Relaxed structures from a DFT study of SiH2I2 adsorbed on Si-terminated PtSi(011) (axes b < a < c)

They can include metastable forms and reference structures, such as a clean host or a free molecule. Learned potentials proposed many of the starting structures, and made any amorphous part.

A slab (H2I2Pt48Si49), relaxed in rev-vdW-DF2 with the first 48 atoms held:
101
Lattice="13.2958 0 0 -5.9615 11.8844 0 0 0 25" pbc="T T F"
Si 6.135 1.099 6
Si 12.101 1.52 6
Si 1.321 4.07 6
Si 7.286 4.491 6
Si -3.494 7.041 6
Si 2.472 7.462 6
Si 4.988 10.012 6
Si -2.342 10.433 6
Pt 3.877 0.831 6.859
Pt 8.06 2.352 6.859
Pt -0.938 3.802 6.859
Pt 3.245 5.323 6.859
Pt 7.544 6.773 6.859
Pt -1.569 8.294 6.859
Pt 2.729 9.744 6.859
Pt 6.912 11.265 6.859
Pt 10.164 0.376 7.21
Pt 1.167 1.826 7.21
Pt 5.35 3.347 7.21
Pt 9.648 4.797 7.21
Pt 0.535 6.318 7.21
Pt 4.834 7.768 7.21
Pt -4.279 9.289 7.21
Pt 0.019 10.739 7.21
Si 7.906 0.108 8.069
Si 10.422 2.658 8.069
Si 3.091 3.079 8.069
Si 5.607 5.629 8.069
Si -1.723 6.051 8.069
Si 0.793 8.601 8.069
Si 6.758 9.022 8.069
Si -4.021 11.572 8.069
Si 4.608 0.151 9.099
Si 7.124 2.701 9.099
Si -0.206 3.122 9.099
Si 2.31 5.672 9.099
Si 8.275 6.093 9.099
Si -2.505 8.643 9.099
Si 3.461 9.065 9.099
Si 5.977 11.615 9.099
Pt 0.567 0.984 9.958
Pt 4.866 2.433 9.958
Pt 9.049 3.955 9.958
Pt 0.051 5.405 9.958
Pt 4.234 6.926 9.958
Pt 8.533 8.376 9.958
Pt -0.58 9.897 9.958
Pt 3.719 11.347 9.958
Pt 6.953 0.473 10.267
Pt 11.175 1.969 10.264
Pt 2.141 3.441 10.262
Pt 6.363 4.941 10.268
Pt -2.677 6.415 10.27
Pt 1.547 7.91 10.267
Pt 5.807 9.386 10.267
Pt -3.268 10.883 10.266
Si 2.851 1.297 11.119
Si 8.943 1.643 11.122
Si -1.971 4.268 11.112
Si 4.132 4.611 11.122
Si 6.51 7.243 11.126
Si -0.694 7.6 11.106
Si 1.697 10.215 11.123
Si 7.798 10.552 11.125
Si -0.433 1.222 12.289
Si 5.537 1.644 12.289
Si 8.048 4.198 12.294
Si 0.741 4.599 12.271
Si 3.236 7.166 12.285
Si 9.193 7.592 12.287
Si -1.582 10.145 12.288
Si 4.385 10.56 12.288
Pt 10.538 0.986 13.048
Pt 1.549 2.424 13.036
Pt 0.904 6.92 13.036
Pt 5.208 8.373 13.048
Pt 0.401 11.339 13.049
Pt 5.722 3.954 13.055
Pt 10.02 5.403 13.05
Pt -3.909 9.9 13.056
Pt 3.579 0.427 13.204
Pt 7.837 1.903 13.199
Pt -1.243 3.398 13.21
Pt 3.027 4.874 13.205
Pt 7.241 6.373 13.21
Pt -1.796 7.865 13.195
Pt 2.426 9.336 13.201
Pt 6.684 10.819 13.201
Si -1.006 5.702 14.037
Si 1.3 0.166 14.182
Si 3.817 2.714 14.159
Si 9.764 3.136 14.194
Si 4.962 6.118 14.172
Si 7.481 8.666 14.168
Si 0.151 9.087 14.185
Si 2.672 11.632 14.165
H -0.435 2.722 15.691
Si -0.088 3.152 17.08
I -0.388 5.628 17.066
I 2.221 2.554 17.616
H -0.994 2.628 18.134

A slab (H2I2Pt48Si49), relaxed in rev-vdW-DF2 with the first 48 atoms held:
101
Lattice="13.2958 0 0 -5.9615 11.8844 0 0 0 25" pbc="T T F"
Si 6.135 1.099 6
Si 12.101 1.52 6
Si 1.321 4.07 6
Si 7.286 4.491 6
Si -3.494 7.041 6
Si 2.472 7.462 6
Si 4.988 10.012 6
Si -2.342 10.433 6
Pt 3.877 0.831 6.859
Pt 8.06 2.352 6.859
Pt -0.938 3.802 6.859
Pt 3.245 5.323 6.859
Pt 7.544 6.773 6.859
Pt -1.569 8.294 6.859
Pt 2.729 9.744 6.859
Pt 6.912 11.265 6.859
Pt 10.164 0.376 7.21
Pt 1.167 1.826 7.21
Pt 5.35 3.347 7.21
Pt 9.648 4.797 7.21
Pt 0.535 6.318 7.21
Pt 4.834 7.768 7.21
Pt -4.279 9.289 7.21
Pt 0.019 10.739 7.21
Si 7.906 0.108 8.069
Si 10.422 2.658 8.069
Si 3.091 3.079 8.069
Si 5.607 5.629 8.069
Si -1.723 6.051 8.069
Si 0.793 8.601 8.069
Si 6.758 9.022 8.069
Si -4.021 11.572 8.069
Si 4.608 0.151 9.099
Si 7.124 2.701 9.099
Si -0.206 3.122 9.099
Si 2.31 5.672 9.099
Si 8.275 6.093 9.099
Si -2.505 8.643 9.099
Si 3.461 9.065 9.099
Si 5.977 11.615 9.099
Pt 0.567 0.984 9.958
Pt 4.866 2.433 9.958
Pt 9.049 3.955 9.958
Pt 0.051 5.405 9.958
Pt 4.234 6.926 9.958
Pt 8.533 8.376 9.958
Pt -0.58 9.897 9.958
Pt 3.719 11.347 9.958
Pt 6.949 0.472 10.273
Pt 11.174 1.97 10.266
Pt 2.137 3.446 10.267
Pt 6.36 4.941 10.267
Pt -2.676 6.414 10.264
Pt 1.548 7.912 10.265
Pt 5.806 9.388 10.267
Pt -3.273 10.883 10.266
Si 2.841 1.304 11.123
Si 8.944 1.639 11.125
Si -1.967 4.272 11.122
Si 4.129 4.61 11.125
Si 6.509 7.244 11.121
Si -0.689 7.583 11.106
Si 1.713 10.216 11.104
Si 7.792 10.556 11.124
Si -0.435 1.232 12.293
Si 5.531 1.647 12.289
Si 8.046 4.195 12.287
Si 0.719 4.619 12.295
Si 3.242 7.162 12.288
Si 9.193 7.594 12.286
Si -1.613 10.155 12.27
Si 4.391 10.564 12.286
Pt 10.534 0.987 13.05
Pt 10.023 5.406 13.043
Pt 0.91 6.929 13.04
Pt 5.221 8.377 13.046
Pt 1.546 2.433 13.055
Pt 5.724 3.953 13.053
Pt -3.919 9.9 13.058
Pt 0.388 11.337 13.055
Pt 3.572 0.435 13.206
Pt 7.834 1.898 13.204
Pt -1.239 3.404 13.204
Pt 3.024 4.874 13.204
Pt 7.248 6.368 13.197
Pt -1.8 7.848 13.196
Pt 2.446 9.344 13.184
Pt 6.688 10.824 13.207
Si 0.154 9.083 14.045
Si 1.289 0.182 14.177
Si 3.823 2.723 14.169
Si 9.777 3.147 14.166
Si -1.011 5.694 14.173
Si 4.974 6.117 14.178
Si 7.475 8.66 14.169
Si 2.669 11.634 14.183
H 3.022 7.949 15.758
Si 2.361 7.592 17.044
I 1.809 5.214 17.081
I 0.297 8.99 17.161
H 3.148 7.936 18.256

A slab (H2I2Pt48Si49), relaxed in rev-vdW-DF2 with the first 48 atoms held:
101
Lattice="13.2958 0 0 -5.9615 11.8844 0 0 0 25" pbc="T T F"
Si 6.135 1.099 6
Si 12.101 1.52 6
Si 1.321 4.07 6
Si 7.286 4.491 6
Si -3.494 7.041 6
Si 2.472 7.462 6
Si 4.988 10.012 6
Si -2.342 10.433 6
Pt 3.877 0.831 6.859
Pt 8.06 2.352 6.859
Pt -0.938 3.802 6.859
Pt 3.245 5.323 6.859
Pt 7.544 6.773 6.859
Pt -1.569 8.294 6.859
Pt 2.729 9.744 6.859
Pt 6.912 11.265 6.859
Pt 10.164 0.376 7.21
Pt 1.167 1.826 7.21
Pt 5.35 3.347 7.21
Pt 9.648 4.797 7.21
Pt 0.535 6.318 7.21
Pt 4.834 7.768 7.21
Pt -4.279 9.289 7.21
Pt 0.019 10.739 7.21
Si 7.906 0.108 8.069
Si 10.422 2.658 8.069
Si 3.091 3.079 8.069
Si 5.607 5.629 8.069
Si -1.723 6.051 8.069
Si 0.793 8.601 8.069
Si 6.758 9.022 8.069
Si -4.021 11.572 8.069
Si 4.608 0.151 9.099
Si 7.124 2.701 9.099
Si -0.206 3.122 9.099
Si 2.31 5.672 9.099
Si 8.275 6.093 9.099
Si -2.505 8.643 9.099
Si 3.461 9.065 9.099
Si 5.977 11.615 9.099
Pt 0.567 0.984 9.958
Pt 4.866 2.433 9.958
Pt 9.049 3.955 9.958
Pt 0.051 5.405 9.958
Pt 4.234 6.926 9.958
Pt 8.533 8.376 9.958
Pt -0.58 9.897 9.958
Pt 3.719 11.347 9.958
Pt 6.953 0.473 10.261
Pt 11.177 1.969 10.268
Pt 2.136 3.445 10.266
Pt 6.356 4.942 10.264
Pt -2.678 6.413 10.271
Pt 1.545 7.913 10.267
Pt 5.805 9.389 10.267
Pt -3.268 10.884 10.267
Si 2.842 1.303 11.125
Si 8.941 1.64 11.104
Si -1.956 4.272 11.111
Si 4.123 4.613 11.123
Si 6.51 7.246 11.123
Si -0.685 7.582 11.125
Si 1.7 10.215 11.119
Si 7.797 10.552 11.125
Si -0.43 1.223 12.288
Si 5.521 1.65 12.287
Si 8.022 4.21 12.271
Si 0.721 4.62 12.288
Si 3.232 7.17 12.293
Si 9.2 7.589 12.289
Si -1.582 10.137 12.29
Si 4.39 10.557 12.29
Pt 10.54 0.981 13.046
Pt 5.711 3.961 13.044
Pt -3.905 9.894 13.049
Pt 0.395 11.347 13.034
Pt 1.547 2.432 13.054
Pt 10.017 5.394 13.055
Pt 0.903 6.927 13.051
Pt 5.213 8.371 13.052
Pt 3.577 0.426 13.201
Pt 7.83 1.901 13.19
Pt -1.225 3.406 13.197
Pt 3.019 4.878 13.208
Pt 7.242 6.376 13.207
Pt -1.794 7.84 13.205
Pt 2.429 9.343 13.199
Pt 6.692 10.814 13.207
Si 9.783 3.134 14.056
Si 1.298 0.174 14.168
Si 3.801 2.717 14.184
Si -0.996 5.695 14.182
Si 4.957 6.119 14.172
Si 7.487 8.664 14.172
Si 0.152 9.094 14.177
Si 2.66 11.626 14.167
H 6.642 2.556 15.594
Si 7.021 2.321 17.018
I 9.353 3.173 17.207
I 0.907 11.812 17.5
H 6.22 3.075 18.018

A slab (H2I2Pt48Si49), relaxed in rev-vdW-DF2 with the first 48 atoms held:
101
Lattice="13.2958 0 0 -5.9615 11.8844 0 0 0 25" pbc="T T F"
Si 6.135 1.099 6
Si 12.101 1.52 6
Si 1.321 4.07 6
Si 7.286 4.491 6
Si -3.494 7.041 6
Si 2.472 7.462 6
Si 4.988 10.012 6
Si -2.342 10.433 6
Pt 3.877 0.831 6.859
Pt 8.06 2.352 6.859
Pt -0.938 3.802 6.859
Pt 3.245 5.323 6.859
Pt 7.544 6.773 6.859
Pt -1.569 8.294 6.859
Pt 2.729 9.744 6.859
Pt 6.912 11.265 6.859
Pt 10.164 0.376 7.21
Pt 1.167 1.826 7.21
Pt 5.35 3.347 7.21
Pt 9.648 4.797 7.21
Pt 0.535 6.318 7.21
Pt 4.834 7.768 7.21
Pt -4.279 9.289 7.21
Pt 0.019 10.739 7.21
Si 7.906 0.108 8.069
Si 10.422 2.658 8.069
Si 3.091 3.079 8.069
Si 5.607 5.629 8.069
Si -1.723 6.051 8.069
Si 0.793 8.601 8.069
Si 6.758 9.022 8.069
Si -4.021 11.572 8.069
Si 4.608 0.151 9.099
Si 7.124 2.701 9.099
Si -0.206 3.122 9.099
Si 2.31 5.672 9.099
Si 8.275 6.093 9.099
Si -2.505 8.643 9.099
Si 3.461 9.065 9.099
Si 5.977 11.615 9.099
Pt 0.567 0.984 9.958
Pt 4.866 2.433 9.958
Pt 9.049 3.955 9.958
Pt 0.051 5.405 9.958
Pt 4.234 6.926 9.958
Pt 8.533 8.376 9.958
Pt -0.58 9.897 9.958
Pt 3.719 11.347 9.958
Pt 6.953 0.473 10.266
Pt 11.176 1.971 10.263
Pt 2.138 3.444 10.267
Pt 6.36 4.94 10.264
Pt -2.675 6.411 10.265
Pt 1.549 7.912 10.267
Pt 5.804 9.386 10.268
Pt -3.266 10.88 10.271
Si 2.843 1.301 11.123
Si 8.943 1.64 11.122
Si -1.967 4.27 11.124
Si 4.129 4.613 11.123
Si 6.511 7.24 11.112
Si -0.681 7.579 11.124
Si 1.695 10.214 11.124
Si 7.791 10.569 11.098
Si -0.437 1.232 12.285
Si 5.532 1.646 12.287
Si 8.052 4.194 12.29
Si 0.721 4.617 12.293
Si 3.236 7.167 12.296
Si 9.227 7.565 12.271
Si -1.578 10.135 12.288
Si 4.373 10.561 12.287
Pt 10.529 0.988 13.037
Pt 5.726 3.954 13.049
Pt -3.907 9.885 13.045
Pt 0.394 11.345 13.045
Pt 1.545 2.427 13.05
Pt 10.031 5.392 13.057
Pt 0.91 6.924 13.054
Pt 5.21 8.374 13.052
Pt 3.573 0.422 13.199
Pt 7.832 1.905 13.201
Pt -1.236 3.4 13.207
Pt 3.025 4.873 13.201
Pt 7.246 6.367 13.203
Pt -1.784 7.841 13.208
Pt 2.425 9.339 13.205
Pt 6.682 10.83 13.176
Si 7.48 8.671 14.041
Si 1.296 0.168 14.172
Si 3.817 2.719 14.165
Si 9.777 3.134 14.175
Si -0.989 5.686 14.176
Si 4.966 6.103 14.191
Si 0.151 9.091 14.171
Si 2.659 11.636 14.174
H 4.626 9.594 15.849
I 11.508 0.569 17.14
I 7.499 8.873 17.129
Si 5.283 10.028 17.111
H 4.593 9.584 18.35

A slab (H2I2Pt48Si49), relaxed in rev-vdW-DF2 with the first 48 atoms held:
101
Lattice="13.2958 0 0 -5.9615 11.8844 0 0 0 25" pbc="T T F"
Si 6.135 1.099 6
Si 12.101 1.52 6
Si 1.321 4.07 6
Si 7.286 4.491 6
Si -3.494 7.041 6
Si 2.472 7.462 6
Si 4.988 10.012 6
Si -2.342 10.433 6
Pt 3.877 0.831 6.859
Pt 8.06 2.352 6.859
Pt -0.938 3.802 6.859
Pt 3.245 5.323 6.859
Pt 7.544 6.773 6.859
Pt -1.569 8.294 6.859
Pt 2.729 9.744 6.859
Pt 6.912 11.265 6.859
Pt 10.164 0.376 7.21
Pt 1.167 1.826 7.21
Pt 5.35 3.347 7.21
Pt 9.648 4.797 7.21
Pt 0.535 6.318 7.21
Pt 4.834 7.768 7.21
Pt -4.279 9.289 7.21
Pt 0.019 10.739 7.21
Si 7.906 0.108 8.069
Si 10.422 2.658 8.069
Si 3.091 3.079 8.069
Si 5.607 5.629 8.069
Si -1.723 6.051 8.069
Si 0.793 8.601 8.069
Si 6.758 9.022 8.069
Si -4.021 11.572 8.069
Si 4.608 0.151 9.099
Si 7.124 2.701 9.099
Si -0.206 3.122 9.099
Si 2.31 5.672 9.099
Si 8.275 6.093 9.099
Si -2.505 8.643 9.099
Si 3.461 9.065 9.099
Si 5.977 11.615 9.099
Pt 0.567 0.984 9.958
Pt 4.866 2.433 9.958
Pt 9.049 3.955 9.958
Pt 0.051 5.405 9.958
Pt 4.234 6.926 9.958
Pt 8.533 8.376 9.958
Pt -0.58 9.897 9.958
Pt 3.719 11.347 9.958
Pt 6.953 0.473 10.261
Pt 11.176 1.968 10.268
Pt 2.136 3.445 10.266
Pt 6.356 4.942 10.264
Pt -2.678 6.414 10.271
Pt 1.545 7.913 10.266
Pt 5.805 9.389 10.267
Pt -3.268 10.884 10.267
Si 2.842 1.303 11.125
Si 8.941 1.64 11.104
Si -1.955 4.272 11.11
Si 4.123 4.613 11.123
Si 6.51 7.246 11.124
Si -0.685 7.582 11.125
Si 1.7 10.215 11.119
Si 7.797 10.552 11.125
Si -0.43 1.222 12.288
Si 5.521 1.65 12.287
Si 8.02 4.211 12.27
Si 0.721 4.62 12.287
Si 3.232 7.17 12.293
Si 9.199 7.589 12.289
Si -1.582 10.137 12.29
Si 4.39 10.558 12.29
Pt 10.54 0.981 13.048
Pt 5.711 3.962 13.044
Pt -3.905 9.894 13.049
Pt 0.395 11.348 13.035
Pt 1.546 2.433 13.054
Pt 10.017 5.395 13.053
Pt 0.903 6.928 13.051
Pt 5.213 8.371 13.052
Pt 3.577 0.426 13.201
Pt 7.83 1.901 13.192
Pt -1.225 3.407 13.197
Pt 3.019 4.878 13.208
Pt 7.242 6.376 13.208
Pt -1.794 7.84 13.205
Pt 2.428 9.343 13.199
Pt 6.692 10.814 13.208
Si 9.783 3.135 14.05
Si 1.298 0.175 14.168
Si 3.801 2.717 14.185
Si -0.996 5.695 14.183
Si 4.957 6.119 14.172
Si 7.487 8.664 14.172
Si 0.151 9.094 14.177
Si 2.659 11.625 14.167
H 6.653 2.571 15.587
Si 7.041 2.362 17.012
I 9.363 3.257 17.174
I 0.974 11.859 17.532
H 6.238 3.119 18.007
